Relaxed crystal structures

Mg3Al3N5 (R3m), relaxed in r2SCAN:
{"group": "R3m", "cell": {"a": 3.278, "c": 39.637}, "sites": [["N", "3a", 0, 0, 0], ["Mg", "3a", 0, 0, 0.692], ["N", "3a", 0, 0, 0.7447], ["Al", "3a", 0, 0, 0.089], ["N", "3a", 0, 0, 0.1377], ["Al", "3a", 0, 0, 0.8146], ["N", "3a", 0, 0, 0.8629], ["Mg", "3a", 0, 0, 0.1967], ["Al", "3a", 0, 0, 0.9115], ["N", "3a", 0, 0, 0.2556], ["Mg", "3a", 0, 0, 0.3085]]}

ScAl3N4 (P3m1), relaxed in r2SCAN:
{"group": "P3m1", "cell": {"a": 3.133, "c": 10.259}, "sites": [["Sc", "1a", 0, 0, 0], ["N", "1b", "1/3", "2/3", 0.1736], ["Al", "1c", "2/3", "1/3", 0.2421], ["N", "1c", "2/3", "1/3", 0.4236], ["Al", "1b", "1/3", "2/3", 0.4854], ["N", "1b", "1/3", "2/3", 0.6671], ["Al", "1c", "2/3", "1/3", 0.7292], ["N", "1c", "2/3", "1/3", 0.9105]]}

Ba3Al3N5 (P213), relaxed in r2SCAN:
{"group": "P2_13", "cell": {"a": 9.233}, "sites": [["Ba", "12b", 0.1893, 0.5302, 0.3441], ["Al", "12b", 0.1618, 0.0554, 0.2851], ["N", "12b", 0.2286, 0.3611, 0.0832], ["N", "4a", 0.0876, 0.0876, 0.0876], ["N", "4a", 0.6318, 0.6318, 0.6318]]}

LaAl3N4 (P3121), relaxed in r2SCAN:
{"group": "P3_121", "cell": {"a": 5.209, "c": 12.602}, "sites": [["La", "3a", 0.4001, 0, "1/3"], ["Al", "3b", 0.296, 0, "5/6"], ["Al", "6c", 0.3714, 0.9494, 0.0859], ["N", "6c", 0.9293, 0.4865, 0.2835], ["N", "6c", 0.6607, 0.9045, 0.1715]]}

ScAl7N8 (P3m1), relaxed in r2SCAN:
{"group": "P3m1", "cell": {"a": 6.327, "c": 5.011}, "sites": [["Sc", "1a", 0, 0, 0.985], ["Al", "3d", 0.4993, 0.5007, -0.0074], ["Al", "3d", 0.1699, 0.8301, 0.4954], ["Al", "1c", "2/3", "1/3", 0.4917], ["N", "1a", 0, 0, 0.4103], ["N", "3d", 0.5006, 0.4994, 0.3734], ["N", "3d", 0.1777, 0.8223, 0.8706], ["N", "1c", "2/3", "1/3", 0.8751]]}

Al8Ti3N12 (P31m), relaxed in r2SCAN:
{"group": "P31m", "cell": {"a": 5.329, "c": 10.021}, "sites": [["Ti", "3c", 0.3323, 0, 0], ["N", "3c", 0.6267, 0, 0.1313], ["Al", "2b", "1/3", "2/3", 0.2228], ["N", "2b", "1/3", "2/3", 0.4057], ["N", "1a", 0, 0, 0.4235], ["Al", "3c", 0.6732, 0, 0.4671], ["N", "3c", 0.6617, 0, 0.6591], ["Al", "2b", "1/3", "2/3", 0.7165], ["Al", "1a", 0, 0, 0.7091], ["N", "2b", "1/3", "2/3", 0.9069], ["N", "1a", 0, 0, 0.9091]]}

Al8Hf3N12 (P31m), relaxed in r2SCAN:
{"group": "P31m", "cell": {"a": 5.488, "c": 10.119}, "sites": [["Hf", "3c", 0.3283, 0, 0], ["N", "3c", 0.6276, 0, 0.14], ["Al", "2b", "1/3", "2/3", 0.2284], ["N", "2b", "1/3", "2/3", 0.4097], ["N", "1a", 0, 0, 0.4385], ["Al", "3c", 0.6721, 0, 0.4693], ["N", "3c", 0.6579, 0, 0.6584], ["Al", "2b", "1/3", "2/3", 0.713], ["Al", "1a", 0, 0, 0.6959], ["N", "2b", "1/3", "2/3", 0.9016], ["N", "1a", 0, 0, 0.898]]}

Al7Ta3N12 (P31m), relaxed in PBEsol:
{"group": "P31m", "cell": {"a": 5.344, "c": 9.811}, "sites": [["Ta", "3c", 0.3355, 0, 0], ["N", "3c", 0.682, 0, 0.1036], ["Al", "1a", 0, 0, 0.255], ["N", "3c", 0.3072, 0, 0.3707], ["Al", "3c", 0.6425, 0, 0.4321], ["N", "3c", 0.6603, 0, 0.6285], ["Al", "2b", "1/3", "2/3", 0.6908], ["Al", "1a", 0, 0, 0.6829], ["N", "2b", "1/3", "2/3", 0.8843], ["N", "1a", 0, 0, 0.8789]]}

Al8Ti3N12 (P31m), relaxed in PBEsol:
{"group": "P31m", "cell": {"a": 5.319, "c": 10.026}, "sites": [["Ti", "3c", 0.3313, 0, 0], ["N", "3c", 0.6305, 0, 0.1298], ["Al", "2b", "1/3", "2/3", 0.2218], ["N", "2b", "1/3", "2/3", 0.405], ["N", "1a", 0, 0, 0.4209], ["Al", "3c", 0.673, 0, 0.4667], ["N", "3c", 0.6618, 0, 0.6587], ["Al", "2b", "1/3", "2/3", 0.7172], ["Al", "1a", 0, 0, 0.7095], ["N", "2b", "1/3", "2/3", 0.9076], ["N", "1a", 0, 0, 0.9088]]}

Al8Ti3N12 (Cm), relaxed in r2SCAN:
{"group": "Cm", "cell": {"a": 5.3, "b": 9.297, "c": 10.03, "beta": 90.53}, "sites": [["Al", "2a", 0, 0, 0], ["Al", "2a", 0.331, 0, 0.2422], ["Al", "4b", 0.0058, 0.3355, 0.4863], ["Al", "4b", 0.3412, 0.3368, 0.2423], ["Al", "4b", 0.4993, 0.167, 0.9934], ["Ti", "2a", 0.6472, 0, 0.7158], ["Ti", "4b", 0.1394, 0.168, 0.7065], ["N", "2a", 0.0034, 0, 0.2864], ["N", "2a", 0.3404, 0, 0.0505], ["N", "2a", 0.3814, 0, 0.5754], ["N", "2a", 0.9981, 0, 0.8007], ["N", "4b", 0.0041, 0.3332, 0.3036], ["N", "4b", 0.3221, 0.3117, 0.579], ["N", "4b", 0.3329, 0.3311, 0.0506], ["N", "4b", 0.4956, 0.1674, 0.8032]]}

LaAlN2 (P212121), relaxed in PBEsol:
{"group": "P2_12_12_1", "cell": {"a": 5.545, "b": 5.874, "c": 7.108}, "sites": [["La", "4a", 0.0511, 0.0858, 0.397], ["Al", "4a", 0.0416, 0.6613, 0.6316], ["N", "4a", 0.0713, 0.3406, 0.661], ["N", "4a", 0.1567, 0.209, 0.0795]]}

LaAlN2 (P212121), relaxed in PBEsol:
{"group": "P2_12_12_1", "cell": {"a": 5.557, "b": 5.5, "c": 7.152}, "sites": [["La", "4a", 0.0064, 0.1979, 0.3756], ["Al", "4a", 0.0226, 0.2445, 0.8736], ["N", "4a", 0.166, 0.0203, 0.7066], ["N", "4a", 0.2011, 0.5804, 0.4683]]}
